Relaxed surfaces of SrThAs2 (Fd-3m)

Miller indices refer to the conventional cell with roughly a = 12.3 Å. A slab's termination, or an adsorbate's site, needn't be the most stable one. Unless it was free, the lattice is the bulk crystal's, which may come from another functional.

A (100) slab (16 As, 8 Sr and 8 Th atoms), relaxed in r2SCAN+rVV10:
32
Lattice="8.7174 0 0 0 8.7174 0 0 0 25.0504" pbc="T T F"
As 0.179 0 7.817
As 4.18 0 7.817
Sr 6.538 2.15 7.903
Sr 6.538 6.568 7.903
Th 2.179 2.144 8.037
As 0.158 4.359 7.992
As 4.201 4.359 7.992
Th 2.179 6.573 8.037
As 2.179 2.307 10.919
As 2.179 6.41 10.919
Sr 4.371 0 10.975
Sr 8.705 0 10.975
Th 4.382 4.359 10.967
Th 8.694 4.359 10.967
As 6.538 2.304 11.081
As 6.538 6.413 11.081
As 4.484 4.359 13.969
As 8.592 4.359 13.969
As 4.486 0 14.132
As 8.59 0 14.132
Sr 2.179 2.192 14.075
Th 6.538 2.203 14.084
Sr 2.179 6.526 14.075
Th 6.538 6.515 14.084
Th 0.035 0 17.013
Th 4.323 0 17.013
As 6.538 2.021 17.058
Sr 0.029 4.359 17.147
Sr 4.329 4.359 17.147
As 6.538 6.696 17.058
As 2.179 2.001 17.233
As 2.179 6.717 17.233
